Relaxed structures from a DFT study of these cases:
- an O vacancy with added 2 H near the interface of amorphous Al2O3 on amorphous InGa3Zn2O8
- an O vacancy near the interface of amorphous Al2O3 on amorphous InGa3Zn2O8

They can include metastable forms and reference structures, such as a clean host or a free molecule. Learned potentials proposed many of the starting structures, and made any amorphous part.

A periodic cell (Al52Ga30H2In10O157Zn20, charge +1, net moment 1 μB), relaxed in r2SCAN:
271
Lattice="11 0 0 0 11 0 0 0 25.3497" pbc="T T T"
Ga 8.345 3.916 0.245
O 7.841 9.402 0.235
O 0.251 9.903 0.276
In 2.456 3.912 0.496
Zn 7.582 0.365 0.747
Zn 3.571 0.684 0.693
O 5.552 7.2 0.709
Ga 9.56 9.094 0.932
Ga 5.499 5.234 0.997
Ga 3.415 7.352 1.014
O 5.754 3.194 1.231
O 3.646 5.476 1.188
O 8.937 5.457 1.188
O 1.49 7.732 1.199
In 10.964 6.191 1.257
O 8.938 2.81 1.616
O 2.961 2.282 1.696
Zn 10.882 2.859 1.706
O 3.275 10.092 1.718
O 0.332 0.982 1.763
Zn 1.418 9.718 1.897
O 8.964 10.562 2.143
O 6.252 0.356 2.183
O 0.787 4.446 2.312
O 9.842 7.803 2.328
Ga 6.01 2.093 2.637
O 5.984 5.524 2.816
Zn 8.279 6.42 2.778
O 3.904 7.822 2.797
O 7.224 8.012 3.078
Ga 10.269 0.374 3.175
Zn 8.659 3.692 3.275
Ga 5.596 7.3 3.36
Ga 3.828 9.848 3.446
Ga 2.806 2.005 3.478
In 7.264 10.021 3.479
O 0.363 9.83 3.6
O 4.626 2.544 3.882
O 7.259 2.461 3.949
Zn 4.755 4.58 3.921
O 0.922 6.706 3.853
Ga 10.693 8.071 3.959
O 2.848 0.331 4.129
Ga 1.252 4.803 4.077
O 10.001 1.871 4.274
O 8.708 5.253 4.307
Zn 2.761 7.134 4.335
O 5.395 9.761 4.398
O 1.736 2.944 4.594
O 3.087 5.214 4.682
O 8.659 10.693 4.918
O 2.927 8.905 5.054
Zn 1.583 10.343 5.131
Ga 8.306 1.537 5.207
O 5.151 7.228 5.183
Ga 5.484 2.459 5.573
O 5.899 4.269 5.628
O 10.033 8.011 5.642
O 0.513 4.705 5.829
Zn 10.711 2.903 5.861
Ga 4.595 8.858 5.984
O 6.651 1.15 6.113
In 7.812 5.001 6.216
Zn 4.806 5.856 6.42
O 8.755 2.881 6.493
In 2.435 3.873 6.542
Zn 10.747 6.337 6.591
O 4.043 2.444 6.744
In 9.132 9.594 6.69
O 0.546 10.309 6.698
O 4.53 10.454 7.001
O 7.101 9.177 7.213
O 0.961 2.456 7.441
Ga 6.31 10.817 7.385
O 9.188 5.765 7.494
O 1.335 7.065 7.471
O 6.323 6.015 7.655
Zn 1.529 0.591 7.759
O 3.641 5.1 7.754
O 4.218 8.057 7.801
Ga 0.858 8.758 7.772
O 8.871 0.272 8.069
Ga 4.452 1.931 8.455
In 8.046 2.224 8.466
O 10.121 8.885 8.49
O 6.135 1.175 8.699
Zn 2.897 6.722 8.685
Ga 3.867 9.797 8.689
In 6.196 7.835 8.77
O 3.156 0.755 8.91
O 2.029 9.557 8.895
Ga 5.471 4.839 8.95
O 7.145 4.002 9.098
Ga 0.385 2.742 9.212
Zn 8.798 5.124 9.247
O 9.661 3.226 9.514
O 5.5 9.712 9.632
O 0.261 0.887 9.726
O 4.528 3.307 9.667
O 1.647 3.966 9.791
Ga 9.613 10.924 9.768
Ga 9.514 7.918 9.921
O 4.895 6.311 9.968
O 7.787 7.353 10.003
Zn 1.914 0.06 10.37
O 10.071 6.239 10.371
Zn 6.322 0.241 10.558
O 8.228 0.991 10.559
O 2.135 6.96 10.596
Ga 3.104 3.364 10.814
O 9.824 9.48 10.999
In 0.788 5.432 11.126
O 3.022 9.829 11.31
O 2.481 1.776 11.529
In 9.157 2.586 11.636
Zn 7.884 6.306 11.723
Ga 4.483 6.371 11.761
O 0.021 3.536 11.942
Ga 2.234 8.312 11.877
O 5.349 1.041 12.049
O 3.552 4.694 12.036
O 8.252 4.463 12.149
O 6.124 6.872 12.445
Zn 3.703 0.194 12.504
O 10.326 1.105 12.822
Ga 1.108 1.569 12.8
Ga 9.893 9.103 12.84
O 3.536 7.487 12.959
O 8.557 7.815 12.99
O 0.682 8.346 12.992
O 0.672 5.658 13.258
Ga 6.213 1.885 13.389
O 2.001 0.081 13.499
Ga 6.793 8.235 13.531
O 8.06 2.124 13.617
Al 0.108 4.063 13.645
O 6.022 3.694 13.673
Al 7.865 4.087 13.831
Zn 4.143 4.151 13.752
O 6.609 10.027 13.762
O 1.339 2.872 14.054
Al 0.759 7.066 14.256
O 9.763 10.032 14.424
Ga 9.49 0.95 14.568
O 9.61 4.036 14.566
O 7.551 5.582 14.842
Al 3.784 7.507 14.784
O 4.259 5.722 15.014
O 5.563 1.376 15.105
O 5.837 7.613 15.11
O 3.411 9.297 15.09
Al 2.055 10.485 15.13
O 2.145 6.801 15.261
O 10.404 7.308 15.324
Al 6.526 10.858 15.285
O 3.353 3.442 15.488
Al 5.92 5.803 15.644
Al 8.852 6.516 15.709
Al 1.536 2.516 15.821
O 8.121 0.373 15.892
O 10.622 1.898 15.875
Al 2.615 5.139 15.873
Al 10.014 9.019 15.933
O 2.379 0.962 16.029
O 0.927 4.284 16.12
O 8.332 8.225 16.092
O 0.738 9.681 16.052
Al 4.863 2.717 16.15
Al 9.959 3.577 16.342
O 5.897 4.142 16.49
O 5.799 9.835 16.496
Al 6.649 8.242 16.714
Al 4.136 9.381 16.72
O 8.224 2.893 16.87
O 9.147 5.196 16.895
O 4.185 7.677 17.05
O 6.813 6.362 17.238
Al 7.472 4.455 17.27
Al 8.086 1.244 17.437
O 2.768 5.319 17.618
O 4.412 1.995 17.655
O 3 10.216 17.661
O 1.667 2.53 17.796
Al 1.247 9.639 17.779
Al 2.806 1.045 17.913
O 10.283 9.111 18.118
O 10.436 3.466 18.189
Al 1.322 4.34 18.215
Al 3 6.991 18.151
O 1.531 7.971 18.23
O 6.642 0.701 18.305
O 6.933 8.628 18.443
O 9.463 0.824 18.467
Al 0.041 1.802 18.531
O 0.993 0.205 18.6
O 0.283 5.755 18.575
H 7.805 4.56 18.896
Al 9.665 5.042 18.862
Al 10.866 7.456 18.917
O 9.079 6.796 18.982
Al 7.358 6.998 18.952
Al 5.241 1.647 19.204
Al 9.541 10.26 19.346
Al 6.467 10.172 19.363
O 3.518 0.975 19.664
O 4.853 9.395 19.71
O 3.586 6.796 19.795
O 1.941 4.245 20.035
O 6.09 6.34 20.012
O 6.071 3.057 20.125
O 8.031 10.101 20.228
O 0.534 1.896 20.259
Al 1.042 0.157 20.491
O 5.844 0.574 20.599
O 9.775 4.74 20.625
O 0.22 7.542 20.649
Al 4.972 7.829 20.643
O 2.18 9.758 20.586
Al 3.84 10.505 20.672
Al 5.985 4.74 20.778
Al 2.93 5.515 20.802
O 10.501 10.332 20.789
H 7.998 7.502 21.077
Al 1.343 3.06 21.234
Al 6.644 1.906 21.494
O 4.32 4.625 21.473
Al 0.049 5.875 21.5
Al 1.777 8.181 21.544
O 6.356 8.501 21.624
O 1.81 6.28 21.902
O 3.659 8.204 21.891
Al 7.691 9.559 21.892
O 8.314 2.381 21.999
O 7.213 4.9 22.089
Al 8.934 4.256 22.158
O 1.078 0.394 22.284
O 2.696 2.47 22.287
O 0.404 4.006 22.365
O 3.997 10.965 22.467
Al 10.688 10.195 22.615
Al 4.117 3.401 22.749
O 9.791 6.064 22.733
O 5.657 2.529 22.841
O 9.167 9.091 22.763
O 7.16 0.094 22.852
O 0.878 8.835 23.041
Al 2.542 0.826 23.059
O 5.063 6.388 23.394
Al 8.489 1.351 23.468
Al 6.641 5.794 23.524
Al 4.264 7.906 23.497
Al 5.44 10.823 23.543
Al 9.291 7.493 23.567
O 10.004 0.499 23.883
O 9.292 3.825 23.962
Al 0.064 3.978 24.072
O 7.634 7.138 24.102
O 5.435 9.152 24.134
O 4.055 3.498 24.489
O 2.932 8.011 24.639
O 2.13 0.556 24.711
Al 5.729 2.62 24.8
Al 1.106 8.39 24.791
O 5.13 0.895 24.895
O 7.55 1.931 24.865
O 6.662 4.594 24.873
O 0.946 5.182 24.992
O 10.323 7.7 24.995
O 0.527 2.608 25.089
Al 6.62 8.235 25.105
Al 0.42 0.763 25.244

A periodic cell (Al52Ga30H2In10O157Zn20, charge +2), relaxed in r2SCAN:
271
Lattice="11 0 0 0 11 0 0 0 25.3497" pbc="T T T"
O 7.858 9.401 0.217
Ga 8.361 3.901 0.26
O 0.259 9.899 0.271
In 2.454 3.899 0.502
O 5.524 7.154 0.593
Zn 3.579 0.672 0.707
Zn 7.615 0.376 0.759
Ga 9.57 9.091 0.94
Ga 5.49 5.215 1.027
Ga 3.409 7.335 1.03
O 5.751 3.2 1.24
O 3.639 5.461 1.202
O 8.938 5.461 1.159
O 1.498 7.733 1.201
In 10.977 6.183 1.277
O 8.956 2.802 1.626
O 2.972 2.27 1.695
Zn 10.898 2.838 1.736
O 3.288 10.06 1.7
O 0.344 0.962 1.777
Zn 1.421 9.732 1.906
O 8.974 10.561 2.133
O 6.26 0.355 2.171
O 0.801 4.432 2.309
O 9.844 7.795 2.325
Ga 6.013 2.088 2.642
O 5.987 5.541 2.822
Zn 8.274 6.411 2.767
O 3.927 7.803 2.794
O 7.211 8.02 2.989
Ga 10.267 0.361 3.198
Zn 8.68 3.674 3.296
Ga 5.61 7.31 3.407
Ga 3.837 9.828 3.435
Ga 2.818 1.998 3.481
In 7.271 10.018 3.472
O 0.367 9.819 3.602
O 0.921 6.692 3.826
O 4.633 2.539 3.883
O 7.268 2.454 3.942
Zn 4.767 4.577 3.933
Ga 10.696 8.06 3.959
O 2.854 0.312 4.104
Ga 1.263 4.79 4.078
O 10.002 1.882 4.27
O 8.703 5.256 4.297
Zn 2.754 7.125 4.331
O 5.407 9.724 4.38
O 1.748 2.938 4.591
O 3.093 5.215 4.679
O 8.685 10.691 4.893
O 2.942 8.892 5.041
Zn 1.6 10.334 5.131
Ga 8.305 1.53 5.209
O 5.186 7.22 5.213
Ga 5.486 2.447 5.579
O 5.904 4.258 5.626
O 10.024 7.998 5.633
O 0.513 4.7 5.821
Zn 10.703 2.903 5.873
Ga 4.601 8.849 5.992
O 6.649 1.123 6.092
In 7.812 5.002 6.213
Zn 4.804 5.839 6.432
O 8.746 2.877 6.491
In 2.432 3.865 6.548
Zn 10.75 6.331 6.592
O 4.041 2.437 6.741
In 9.134 9.587 6.683
O 0.551 10.303 6.686
O 4.531 10.45 6.992
O 7.101 9.168 7.196
O 0.958 2.449 7.436
Ga 6.312 10.808 7.391
O 9.191 5.757 7.49
O 1.342 7.066 7.451
O 6.327 6 7.659
Zn 1.53 0.583 7.755
O 3.632 5.093 7.754
O 4.22 8.053 7.801
Ga 0.861 8.754 7.767
O 8.867 0.266 8.059
Ga 4.453 1.929 8.452
In 8.049 2.221 8.469
O 10.123 8.881 8.48
O 6.138 1.18 8.687
Zn 2.896 6.717 8.676
Ga 3.867 9.797 8.685
In 6.2 7.829 8.764
O 3.158 0.751 8.906
O 2.03 9.555 8.89
Ga 5.487 4.832 8.963
O 7.156 3.996 9.121
Ga 0.389 2.735 9.209
Zn 8.805 5.118 9.245
O 9.667 3.221 9.508
O 5.512 9.718 9.611
O 0.261 0.881 9.72
O 4.534 3.303 9.665
O 1.65 3.963 9.779
Ga 9.613 10.919 9.758
Ga 9.515 7.914 9.911
O 4.9 6.309 9.964
O 7.787 7.355 10.001
Zn 1.914 0.058 10.365
O 10.072 6.237 10.366
O 8.23 0.99 10.55
Zn 6.324 0.243 10.551
O 2.135 6.96 10.58
Ga 3.106 3.364 10.804
O 9.822 9.476 10.988
In 0.793 5.429 11.111
O 3.03 9.832 11.302
O 2.482 1.779 11.524
In 9.154 2.587 11.624
Zn 7.884 6.302 11.712
Ga 4.483 6.366 11.752
O 0.026 3.529 11.932
Ga 2.234 8.313 11.856
O 5.351 1.042 12.041
O 3.547 4.693 12.028
O 8.26 4.463 12.148
O 6.123 6.864 12.442
Zn 3.699 0.204 12.493
O 10.322 1.112 12.817
Ga 1.103 1.583 12.787
Ga 9.893 9.097 12.825
O 3.53 7.484 12.943
O 8.558 7.807 12.992
O 0.687 8.349 12.979
O 0.681 5.655 13.245
Ga 6.21 1.894 13.379
O 1.994 0.092 13.488
Ga 6.79 8.235 13.512
O 8.058 2.133 13.617
Al 0.102 4.065 13.628
O 6.016 3.701 13.667
Zn 4.132 4.143 13.742
Al 7.864 4.085 13.825
O 6.609 10.024 13.754
O 1.329 2.876 14.057
Al 0.767 7.066 14.236
O 9.765 10.031 14.408
Ga 9.492 0.952 14.555
O 9.614 4.058 14.568
O 7.547 5.574 14.845
Al 3.776 7.503 14.758
O 4.248 5.719 15.005
O 5.561 1.379 15.097
O 5.827 7.611 15.096
O 3.393 9.29 15.079
Al 2.04 10.485 15.111
O 2.142 6.801 15.26
O 10.41 7.308 15.302
Al 6.526 10.865 15.27
O 3.346 3.437 15.486
Al 5.91 5.796 15.626
Al 8.864 6.509 15.675
Al 1.532 2.508 15.819
O 8.124 0.372 15.878
O 10.618 1.9 15.877
Al 2.612 5.135 15.866
Al 10.012 9.014 15.904
O 2.376 0.95 16.033
Al 4.859 2.715 16.143
O 0.923 4.28 16.137
O 8.333 8.211 16.085
O 0.732 9.681 16.052
Al 9.967 3.589 16.338
O 5.891 4.14 16.482
O 5.791 9.842 16.481
Al 6.639 8.247 16.681
Al 4.127 9.383 16.696
O 8.232 2.905 16.859
O 9.143 5.217 16.903
O 4.19 7.687 17.065
Al 7.469 4.46 17.248
O 6.787 6.359 17.231
Al 8.101 1.254 17.413
O 2.76 5.317 17.614
O 4.412 2.001 17.657
O 3.016 10.21 17.679
O 1.666 2.521 17.8
Al 1.251 9.637 17.774
Al 2.815 1.042 17.91
Al 2.986 6.989 18.129
O 10.283 9.103 18.131
O 10.436 3.473 18.19
Al 1.3 4.343 18.196
O 1.53 7.974 18.242
O 6.649 0.716 18.276
O 6.921 8.63 18.416
O 9.462 0.827 18.466
Al 0.043 1.806 18.526
O 0.989 0.196 18.606
O 0.267 5.77 18.568
H 7.786 4.578 18.886
Al 9.653 5.056 18.862
Al 7.34 6.988 18.891
Al 10.855 7.464 18.928
O 9.05 6.807 19.055
Al 5.253 1.663 19.2
Al 6.488 10.198 19.304
Al 9.559 10.264 19.334
O 3.546 0.96 19.667
O 3.583 6.782 19.78
O 4.933 9.389 19.804
O 1.925 4.246 20.032
O 6.077 3.084 20.12
O 6.119 6.389 20.052
O 8.031 10.061 20.202
O 0.532 1.892 20.259
Al 1.042 0.155 20.487
O 5.902 0.597 20.585
O 9.798 4.734 20.618
Al 4.922 7.78 20.604
O 2.185 9.752 20.584
O 0.222 7.544 20.66
Al 3.839 10.497 20.683
Al 5.998 4.76 20.79
Al 2.924 5.497 20.791
O 10.488 10.347 20.803
Al 1.336 3.057 21.232
Al 6.666 1.94 21.48
O 4.324 4.627 21.471
Al 0.06 5.871 21.495
Al 1.775 8.18 21.544
O 6.51 8.45 21.658
O 1.826 6.284 21.898
O 3.684 8.223 21.885
Al 7.787 9.69 21.899
O 8.339 2.391 21.981
Al 8.968 4.247 22.146
O 7.245 4.891 22.087
O 1.099 0.389 22.279
O 2.698 2.47 22.282
O 0.403 4.002 22.371
H 6.513 7.817 22.394
O 4.019 10.976 22.465
Al 10.718 10.206 22.629
Al 4.124 3.39 22.737
O 9.792 6.056 22.727
O 9.195 9.081 22.748
O 5.671 2.531 22.837
O 7.187 0.124 22.859
O 0.894 8.834 23.048
Al 2.555 0.829 23.062
O 5.216 6.512 23.172
Al 8.536 1.429 23.488
Al 6.687 5.746 23.547
Al 4.257 7.915 23.508
Al 5.457 10.858 23.549
Al 9.326 7.489 23.571
O 10.02 0.511 23.882
O 9.299 3.777 23.957
Al 0.074 3.967 24.083
O 7.644 7.153 24.056
O 5.468 9.16 24.089
O 4.069 3.534 24.475
O 2.936 7.969 24.635
O 2.144 0.549 24.711
Al 5.732 2.636 24.808
Al 1.111 8.382 24.802
O 5.127 0.915 24.897
O 7.553 1.945 24.877
O 6.662 4.578 24.879
O 0.947 5.18 24.994
O 10.337 7.694 24.998
O 0.544 2.601 25.101
Al 6.634 8.238 25.108
Al 0.439 0.758 25.26

A periodic cell (Al52Ga30H2In10O157Zn20), relaxed in r2SCAN:
271
Lattice="11 0 0 0 11 0 0 0 25.3497" pbc="T T T"
Ga 8.337 3.924 0.283
O 7.839 9.381 0.253
O 0.258 9.905 0.287
In 2.461 3.89 0.494
Zn 7.557 0.336 0.727
Zn 3.598 0.655 0.663
O 5.569 7.193 0.73
Ga 9.566 9.088 0.937
Ga 5.5 5.222 0.99
Ga 3.429 7.346 0.999
O 5.768 3.165 1.223
O 3.649 5.468 1.175
O 8.955 5.458 1.224
In 10.981 6.187 1.238
O 1.506 7.73 1.189
O 2.983 2.254 1.68
O 8.92 2.809 1.65
Zn 10.864 2.854 1.735
O 3.28 10.08 1.711
O 0.335 0.978 1.788
Zn 1.423 9.711 1.903
O 8.966 10.553 2.147
O 6.246 0.332 2.178
O 0.803 4.439 2.3
O 9.858 7.798 2.33
Ga 6.013 2.071 2.634
O 5.981 5.497 2.813
Zn 8.308 6.413 2.812
O 3.909 7.811 2.789
O 7.237 7.989 3.107
Ga 10.267 0.358 3.189
Zn 8.638 3.679 3.312
Ga 5.601 7.276 3.341
Ga 3.833 9.831 3.439
Ga 2.81 1.984 3.46
In 7.269 10.004 3.475
O 0.37 9.817 3.606
O 0.936 6.694 3.848
O 4.629 2.522 3.878
Zn 4.762 4.555 3.925
O 7.247 2.426 3.967
Ga 10.707 8.058 3.962
O 2.85 0.313 4.121
Ga 1.26 4.79 4.069
O 9.995 1.855 4.29
O 8.693 5.235 4.345
Zn 2.776 7.12 4.336
O 5.399 9.751 4.393
O 1.742 2.929 4.573
O 3.092 5.196 4.68
O 8.664 10.667 4.921
O 2.932 8.895 5.049
Zn 1.592 10.335 5.138
Ga 8.304 1.507 5.228
O 5.138 7.212 5.168
Ga 5.493 2.431 5.569
O 5.894 4.245 5.634
O 10.026 7.978 5.634
O 0.513 4.685 5.815
Zn 10.695 2.897 5.871
Ga 4.604 8.845 5.98
O 6.65 1.119 6.125
In 7.796 4.977 6.259
Zn 4.79 5.846 6.411
O 8.752 2.849 6.512
In 2.436 3.845 6.527
Zn 10.74 6.309 6.595
O 4.043 2.421 6.733
In 9.124 9.559 6.695
O 0.523 10.282 6.682
O 4.534 10.438 6.995
O 7.089 9.149 7.203
O 0.956 2.44 7.435
O 1.35 7.037 7.439
Ga 6.31 10.793 7.412
O 9.2 5.72 7.516
O 6.305 6.013 7.644
O 3.634 5.077 7.745
Zn 1.492 0.559 7.769
O 4.207 8.041 7.798
Ga 0.85 8.722 7.752
O 8.85 0.235 8.086
Ga 4.442 1.914 8.449
In 8.044 2.206 8.494
O 10.116 8.814 8.463
O 6.127 1.168 8.706
Zn 2.881 6.693 8.7
Ga 3.854 9.781 8.678
In 6.182 7.818 8.777
O 3.148 0.733 8.89
Ga 5.445 4.823 8.935
O 2.01 9.551 8.862
O 7.128 3.996 9.044
Ga 0.38 2.738 9.205
Zn 8.777 5.121 9.286
O 9.661 3.219 9.534
O 5.502 9.713 9.609
O 0.254 0.873 9.702
O 4.509 3.29 9.659
O 1.624 3.958 9.807
Ga 9.597 10.93 9.79
Ga 9.507 7.899 9.924
O 4.857 6.295 9.953
O 7.782 7.314 9.982
Zn 1.912 0.045 10.357
O 10.055 6.227 10.406
Zn 6.314 0.243 10.563
O 8.223 1.006 10.564
O 2.083 6.936 10.592
Ga 3.085 3.345 10.814
O 9.821 9.473 10.98
In 0.755 5.4 11.192
O 3.007 9.789 11.276
O 2.472 1.735 11.491
In 9.194 2.59 11.671
Zn 7.877 6.308 11.756
Ga 4.467 6.361 11.756
Ga 2.189 8.289 11.873
O 0.029 3.55 12.041
O 3.548 4.674 12.028
O 5.339 1.008 12.058
O 8.202 4.432 12.101
O 6.103 6.899 12.406
Zn 3.707 0.135 12.493
O 10.329 1.047 12.792
Ga 1.106 1.511 12.771
Ga 9.874 9.118 12.84
O 3.513 7.488 12.933
O 8.516 7.86 12.955
O 0.647 8.341 13.002
O 0.688 5.669 13.304
Ga 6.221 1.802 13.428
O 2.014 0.023 13.48
Ga 6.759 8.248 13.547
O 8.063 2.073 13.602
O 6.018 3.627 13.676
Zn 4.14 4.098 13.737
Al 0.199 4.065 13.812
Al 7.863 4.071 13.8
O 6.59 10.046 13.797
O 1.414 2.778 14.005
Al 0.717 7.083 14.306
O 9.729 10.043 14.424
O 9.578 3.959 14.533
Ga 9.476 0.954 14.566
O 7.564 5.611 14.715
Al 3.803 7.514 14.747
O 4.229 5.705 14.961
O 5.567 1.326 15.148
O 5.767 7.619 15.059
O 3.445 9.295 15.115
Al 2.079 10.47 15.129
O 2.146 6.852 15.277
O 10.33 7.322 15.347
Al 6.537 10.798 15.363
O 3.353 3.432 15.486
Al 5.926 5.793 15.537
Al 1.564 2.522 15.779
O 0.888 4.309 15.816
Al 2.591 5.148 15.819
Al 8.725 6.565 15.785
O 8.123 0.384 15.926
O 10.621 1.902 15.881
Al 9.972 9.042 15.94
O 2.377 0.961 16.017
O 0.73 9.681 16.021
Al 4.873 2.713 16.138
O 8.28 8.3 16.133
Al 9.906 3.578 16.313
O 5.897 4.135 16.44
O 5.838 9.771 16.596
Al 4.158 9.351 16.759
O 8.202 2.934 16.895
O 9.155 5.201 16.872
Al 6.646 8.14 16.9
O 6.853 6.326 17.027
O 4.229 7.653 17.108
Al 7.43 4.533 17.291
Al 8.064 1.286 17.449
O 2.697 5.298 17.577
O 2.996 10.23 17.634
O 4.403 2.02 17.653
O 1.674 2.588 17.733
Al 1.246 9.663 17.744
Al 2.803 1.062 17.885
O 10.48 3.516 18.146
Al 2.986 6.967 18.125
O 10.293 9.17 18.108
O 1.539 7.988 18.19
O 6.627 0.741 18.328
Al 1.342 4.332 18.34
O 9.464 0.879 18.456
Al 0.043 1.827 18.463
O 1.003 0.24 18.555
O 0.321 5.771 18.631
O 6.975 8.607 18.607
Al 9.65 5.088 18.8
H 7.832 4.569 18.902
O 9.131 6.844 18.9
Al 10.882 7.498 18.864
Al 5.226 1.698 19.204
Al 9.546 10.328 19.338
Al 6.437 10.207 19.404
O 4.778 9.441 19.62
O 3.477 1.033 19.654
Al 7.661 7.369 19.687
O 3.594 6.758 19.763
O 6.078 3.09 20.142
O 1.968 4.213 20.087
O 6.167 6.441 20.142
O 0.539 1.924 20.196
O 8.036 10.229 20.231
Al 1.055 0.194 20.457
O 5.78 0.609 20.605
O 9.774 4.825 20.586
O 0.216 7.66 20.603
Al 4.929 7.884 20.595
O 2.191 9.799 20.584
Al 3.853 10.572 20.645
Al 6.034 4.79 20.804
Al 2.935 5.521 20.825
O 10.513 10.372 20.78
H 8.333 7.816 21.081
Al 1.294 3.036 21.27
Al 10.976 6.021 21.384
Al 6.663 1.914 21.495
O 4.345 4.658 21.495
Al 1.766 8.228 21.527
O 6.176 8.767 21.588
O 1.727 6.261 21.848
Al 7.731 9.483 21.833
O 3.607 8.139 21.872
O 8.347 2.374 22.009
O 7.29 4.885 22.1
Al 9.056 4.215 22.164
O 1.081 0.459 22.255
O 2.683 2.517 22.322
O 0.191 3.812 22.375
O 3.981 10.969 22.458
Al 10.7 10.245 22.609
O 9.851 6.108 22.725
O 7.18 0.097 22.83
O 5.675 2.542 22.842
Al 4.138 3.417 22.752
O 9.193 9.154 22.819
O 0.894 8.878 23.037
Al 2.544 0.847 23.057
O 5.128 6.409 23.399
Al 8.483 1.314 23.462
Al 6.699 5.778 23.523
Al 4.28 7.902 23.466
Al 5.465 10.783 23.48
Al 9.321 7.525 23.557
O 10.028 0.524 23.898
O 9.272 3.894 24.025
Al 0.041 3.956 24.1
O 7.661 7.155 24.077
O 5.426 9.142 24.152
O 4.075 3.49 24.496
O 2.943 7.992 24.618
O 2.124 0.558 24.705
Al 5.742 2.586 24.79
Al 1.121 8.401 24.783
O 5.146 0.86 24.854
O 7.562 1.914 24.867
O 6.673 4.609 24.897
O 0.968 5.167 24.968
O 10.344 7.702 24.997
O 0.524 2.608 25.135
Al 6.621 8.219 25.094
Al 0.421 0.766 25.262
